Relaxed structures from a DFT study of H on O's site in a stack of amorphous HfO2 between Ru(0001) electrodes

They can include metastable forms and reference structures, such as a clean host or a free molecule. Learned potentials proposed many of the starting structures, and made any amorphous part.

A periodic cell (HHf43O85Ru75), relaxed in r2SCAN:
204
Lattice="9.7515 0 0 0.3751 9.7442 0 0.8912 0.2495 27.3937" pbc="T T T"
Ru 9.445 0.351 0.03
Ru 2.298 0.992 0.034
Ru 7.556 2.318 0.025
Ru 5.743 4.194 0.008
Ru 9.059 7.427 0.019
Ru 0.382 2.858 0.102
Ru 8.295 4.83 0.052
Ru 3.81 0.521 2.039
Ru 6.431 1.177 2.025
Ru 4.552 3.13 2.025
Ru 2.685 5.101 1.987
Ru 5.299 5.762 1.991
Ru 7.924 6.377 2.037
Ru 0.812 7.019 2.019
Ru 3.444 7.677 1.999
Ru 6.072 8.334 1.992
Ru 9.054 1.818 2.121
Ru 1.927 2.475 2.137
Ru 7.192 3.765 2.133
Ru 9.817 4.438 2.108
Ru 8.675 8.971 2.055
Ru 1.567 9.624 2.055
Ru 5.669 4.26 4.149
Ru 9.433 0.3 4.225
Ru 2.311 0.958 4.216
Ru 4.944 1.593 4.172
Ru 7.556 2.229 4.209
Ru 0.42 2.915 4.219
Ru 3.053 3.6 4.181
Ru 8.324 4.884 4.193
Ru 1.199 5.536 4.193
Ru 3.814 6.178 4.17
Ru 6.42 6.833 4.184
Ru 9.079 7.48 4.199
Ru 1.94 8.118 4.198
Ru 4.567 8.766 4.191
Ru 7.177 9.407 4.195
Ru 4.588 3.129 6.224
Ru 1.898 2.486 6.33
Ru 7.161 3.782 6.277
Ru 9.814 4.44 6.338
Ru 2.691 5.126 6.301
Ru 5.305 5.743 6.346
Ru 7.928 6.388 6.278
Ru 3.427 7.69 6.343
Ru 3.782 0.54 6.369
Ru 6.418 1.176 6.354
Ru 9.05 1.811 6.371
Ru 0.807 7.037 6.382
Ru 6.029 8.356 6.364
Ru 8.674 8.989 6.398
Ru 1.544 9.646 6.38
Ru 3.146 3.603 8.255
Ru 8.266 4.871 8.286
Ru 4.901 1.67 8.376
Ru 7.502 2.305 8.371
Ru 5.691 4.223 8.364
Ru 6.472 6.832 8.405
Ru 9.027 7.396 8.404
Ru 1.936 8.119 8.401
Ru 4.505 8.823 8.436
Ru 9.434 0.264 8.509
Ru 2.313 1.039 8.489
Ru 10.029 2.909 8.472
Ru 1.19 5.54 8.493
Ru 3.84 6.166 8.491
Ru 7.106 9.487 8.462
H 1.714 3.753 9.178
O 7.745 6.915 10.327
O 6.591 0.103 10.565
O 9.395 3.095 10.639
O 2.172 1.895 10.742
O 1.499 5.099 10.834
O 3.906 5.867 10.755
Hf 3.229 3.606 10.916
Hf 9.138 5.137 10.919
Hf 2.222 7.105 10.931
O 9.701 9.766 10.904
Hf 5.89 6.132 11.095
Hf 4.639 0.177 11.204
Hf 8.209 8.536 11.541
Hf 10.17 1.602 11.633
O 4.638 2.22 11.589
O 3.116 8.885 11.624
O 7.202 4.709 11.657
O 9.99 7.153 11.664
O 5.904 8.037 11.904
O 3.39 4.096 12.9
O 9.425 4.663 13.014
O 5.447 5.853 13.177
O 8.072 6.877 13.173
O 2.321 6.98 13.167
O 4.332 0.37 13.322
O 1.85 1.553 13.446
O 9.102 1.815 13.441
O 7.665 9.338 13.415
Hf 4.486 2.476 13.718
Hf 7.378 4.668 13.729
Hf 10.105 6.538 13.743
Hf 2.854 9.148 13.667
O 6.337 3.012 13.839
Hf 6.307 7.738 13.963
Hf 3.625 5.764 14.284
O 10.452 8.709 14.349
O 4.336 7.847 14.549
Hf 0.748 2.905 14.586
O 1.565 4.939 14.647
Hf 8.384 0.517 14.837
O 6.849 6.065 15.213
O 8.706 3.885 15.332
O 4.28 4.16 15.274
O 4.337 1.588 15.654
O 2.725 9.482 15.718
O 9.621 6.583 15.804
O 6.5 8.596 15.856
O 9.885 1.543 16.039
O 2.642 6.745 16.144
O 7.315 1.506 16.224
O 1.954 3.076 16.32
Hf 4.691 9.421 16.385
Hf 1.207 8.338 16.497
O 8.916 8.903 16.506
Hf 1.376 5.123 16.714
Hf 7.682 7.033 16.772
Hf 4.059 3.126 16.972
Hf 7.972 3.33 17.11
O 5.96 3.541 17.72
O 5.376 6.498 17.67
O 3.132 4.771 17.82
O 7.893 5.325 17.875
Hf 7.48 0.24 17.966
O 5.5 0.605 17.952
Hf 1.031 1.919 17.986
O 9.961 3.923 17.981
O 3.817 8.735 18.006
O 1.069 6.68 18.079
O 1.123 9.61 18.158
O 3.062 1.808 18.308
Hf 3.4 6.796 18.358
O 8.501 1.943 18.518
O 7.539 8.07 18.519
Hf 6.049 5.19 19
Hf 4.398 0.804 19.672
Hf 9.634 5.484 19.738
O 4.354 6.035 20.045
O 2.498 7.576 20.033
O 8.66 9.736 20.069
O 7.385 6.121 20.232
Hf 1.07 8.983 20.191
O 0.721 1.588 20.305
O 1.607 4.819 20.297
O 8.516 3.919 20.391
O 9.556 7.419 20.449
O 5.584 8.74 20.356
O 6.191 1.444 20.639
O 5.681 4.054 20.657
Hf 7.502 8.084 20.718
Hf 8.358 1.981 20.83
O 3.268 9.741 20.773
O 3.657 2.475 20.884
Hf 3.272 4.557 21.309
Hf 4.071 7.781 21.382
Hf 7.062 5.022 21.993
Hf 2.056 1.453 22.058
O 5.961 6.884 22.168
O 1.277 9.311 22.176
Hf 5.361 2.433 22.254
O 3.001 6.245 22.415
O 7.346 3.02 22.469
O 8.918 5.67 22.46
O 8.963 1.319 22.738
O 2.055 3.447 22.689
O 7.762 8.625 22.73
O 4.82 4.263 22.92
O 3.997 1.166 23.001
O 4.105 8.352 23.351
Hf 9.487 9.135 23.562
O 10.417 7.414 24.02
O 1.739 1.287 24.139
O 6.989 5.351 24.092
Hf 6.22 7.486 24.136
Hf 2.684 6.904 24.296
Hf 8.027 2.239 24.394
O 6.015 2.374 24.436
O 9.392 3.696 24.45
Hf 9.173 5.808 24.416
Hf 1.667 3.26 24.722
Hf 3.554 0.248 24.76
Hf 5.372 4.313 24.965
O 1.604 5.349 25.041
O 4.635 6.322 25.029
O 8.494 0.425 25.169
O 7.982 7.39 25.169
O 5.705 9.112 25.241
O 3.578 3.537 25.284
O 2.626 8.599 25.373
Ru 5.844 1.898 27.349
Ru 1.996 5.705 27.315
Ru 4.695 6.388 27.277
Ru 7.414 7.054 27.283
Ru 5.491 9.039 27.326
Ru 8.139 9.717 27.319
Ru 3.866 3.758 27.375
Ru 2.809 8.401 27.386

A periodic cell (Hf43O86Ru75), relaxed in r2SCAN:
204
Lattice="9.7515 0 0 0.3751 9.7442 0 0.8912 0.2495 27.3937" pbc="T T T"
Ru 9.378 0.401 0.007
Ru 2.233 1.031 0.015
Ru 7.494 2.365 0.024
Ru 5.687 4.242 0.007
Ru 8.236 4.875 0.05
Ru 8.996 7.465 0.001
Ru 0.326 2.905 0.093
Ru 3.747 0.577 2.024
Ru 6.362 1.231 2.018
Ru 4.493 3.182 2.019
Ru 2.62 5.151 1.979
Ru 5.234 5.809 1.994
Ru 7.86 6.429 2.027
Ru 0.748 7.07 2.002
Ru 3.381 7.726 1.981
Ru 6.007 8.384 1.986
Ru 8.609 9.024 2.04
Ru 1.502 9.676 2.024
Ru 8.99 1.874 2.108
Ru 1.863 2.528 2.119
Ru 7.122 3.819 2.132
Ru 9.749 4.489 2.099
Ru 9.362 0.354 4.199
Ru 2.25 1.016 4.194
Ru 4.867 1.67 4.179
Ru 7.481 2.3 4.207
Ru 0.361 2.97 4.206
Ru 2.992 3.652 4.171
Ru 5.597 4.303 4.158
Ru 8.249 4.937 4.185
Ru 1.128 5.59 4.177
Ru 3.748 6.235 4.163
Ru 6.355 6.886 4.178
Ru 9.006 7.531 4.174
Ru 1.882 8.175 4.167
Ru 4.499 8.825 4.174
Ru 7.111 9.471 4.179
Ru 3.724 0.588 6.346
Ru 6.345 1.257 6.347
Ru 8.98 1.879 6.336
Ru 1.856 2.552 6.319
Ru 4.473 3.207 6.296
Ru 7.095 3.859 6.318
Ru 9.718 4.506 6.326
Ru 2.615 5.178 6.289
Ru 5.236 5.802 6.329
Ru 7.866 6.44 6.276
Ru 0.73 7.123 6.324
Ru 3.357 7.751 6.331
Ru 5.962 8.419 6.33
Ru 1.485 9.7 6.33
Ru 8.599 9.043 6.362
Ru 2.954 3.697 8.329
Ru 9.355 0.354 8.389
Ru 4.868 1.765 8.366
Ru 7.463 2.363 8.378
Ru 10.029 2.917 8.378
Ru 5.611 4.282 8.376
Ru 8.217 4.931 8.357
Ru 1.11 5.607 8.375
Ru 6.415 6.934 8.386
Ru 8.972 7.48 8.392
Ru 1.861 8.173 8.384
Ru 4.458 8.842 8.416
Ru 7.041 9.562 8.433
Ru 2.271 1.072 8.454
Ru 3.794 6.245 8.464
O 1.701 4.49 10.032
O 7.599 7.123 10.198
O 9.425 2.47 10.453
O 6.46 0.257 10.556
O 2.525 1.546 10.573
O 3.88 5.84 10.805
Hf 2.344 7.168 10.934
Hf 9.546 4.412 11.138
Hf 5.984 6.088 11.061
Hf 4.477 0.231 11.213
Hf 3.144 3.498 11.174
O 9.876 9.323 11.354
Hf 8.022 8.684 11.482
O 7.42 4.716 11.573
O 10.36 6.339 11.561
Hf 0.795 1.245 11.665
O 4.69 2.194 11.695
O 2.975 8.958 11.666
O 5.813 8.032 11.875
O 1.32 3.315 12.2
O 3.66 4.068 13.02
O 8.201 7.046 13.033
O 5.584 5.832 13.13
O 9.331 4.619 13.216
O 2.438 7.007 13.179
O 4.428 0.26 13.35
O 9.222 1.716 13.354
O 7.599 9.425 13.43
O 1.988 1.293 13.499
Hf 7.359 4.678 13.694
Hf 10.164 6.561 13.659
Hf 4.659 2.391 13.811
Hf 2.937 9.052 13.791
O 6.505 2.938 13.874
Hf 6.359 7.787 13.929
Hf 0.819 2.95 14.335
Hf 3.707 5.733 14.348
O 10.515 8.621 14.373
O 1.665 4.972 14.553
O 4.433 7.748 14.634
Hf 8.483 0.514 14.798
O 6.97 6.098 15.142
O 4.464 4.164 15.334
O 8.9 3.813 15.441
O 4.411 1.535 15.695
O 9.663 6.518 15.769
O 2.796 9.382 15.812
O 6.546 8.56 15.886
O 10.012 1.395 15.956
O 7.406 1.47 16.217
O 2.005 3.058 16.176
O 2.66 6.677 16.179
Hf 1.211 8.265 16.507
O 8.946 8.835 16.484
Hf 4.764 9.366 16.468
Hf 1.32 5.046 16.635
Hf 7.756 7.003 16.75
Hf 4.085 3.117 16.989
Hf 8.027 3.285 17.135
O 5.357 6.403 17.646
Hf 1.077 1.843 17.788
O 5.988 3.488 17.753
O 3.093 4.696 17.824
Hf 7.538 0.188 17.943
O 7.936 5.29 17.871
O 5.569 0.577 17.977
O 10.028 3.822 17.973
O 1.034 6.59 18.065
O 3.925 8.676 18.106
O 3.085 1.731 18.245
O 1.146 9.539 18.169
Hf 3.387 6.72 18.349
O 8.578 1.872 18.499
O 7.559 8.02 18.511
Hf 6.077 5.153 18.992
Hf 4.403 0.741 19.656
Hf 9.657 5.453 19.711
O 4.36 5.995 20.035
O 2.488 7.526 20.019
O 8.671 9.693 20.067
O 7.399 6.088 20.238
Hf 1.079 8.956 20.209
O 1.614 4.788 20.308
O 10.455 1.515 20.407
O 8.514 3.881 20.357
O 5.602 8.706 20.382
O 9.57 7.375 20.458
O 6.198 1.407 20.636
O 5.672 4.028 20.663
Hf 7.518 8.051 20.707
Hf 8.389 1.944 20.818
O 3.266 9.69 20.775
O 3.657 2.428 20.865
Hf 3.29 4.519 21.287
Hf 4.069 7.738 21.362
Hf 2.055 1.411 22.047
Hf 7.065 4.994 21.993
Hf 5.37 2.394 22.229
O 5.947 6.832 22.169
O 1.288 9.248 22.219
O 3.002 6.208 22.406
O 7.349 2.993 22.469
O 8.916 5.621 22.487
O 2.06 3.415 22.68
O 7.755 8.57 22.737
O 8.929 1.265 22.754
O 4.805 4.22 22.923
O 4.013 1.133 22.994
O 4.111 8.32 23.342
Hf 9.474 9.098 23.573
O 10.386 7.373 24.045
O 1.741 1.268 24.139
O 6.97 5.333 24.1
Hf 6.199 7.461 24.122
Hf 2.661 6.884 24.27
Hf 8.019 2.206 24.387
Hf 9.146 5.777 24.439
O 6.012 2.356 24.455
O 9.383 3.661 24.466
Hf 1.664 3.243 24.68
Hf 3.922 9.959 24.733
Hf 5.347 4.29 24.946
O 1.602 5.327 25.047
O 4.606 6.302 25.027
O 8.494 0.4 25.192
O 7.949 7.372 25.189
O 5.695 9.097 25.238
O 3.559 3.505 25.298
O 2.605 8.58 25.349
Ru 5.794 1.948 27.335
Ru 1.933 5.738 27.3
Ru 4.644 6.422 27.27
Ru 7.35 7.095 27.285
Ru 5.434 9.083 27.313
Ru 8.08 9.762 27.309
Ru 3.815 3.802 27.373
Ru 2.752 8.44 27.365
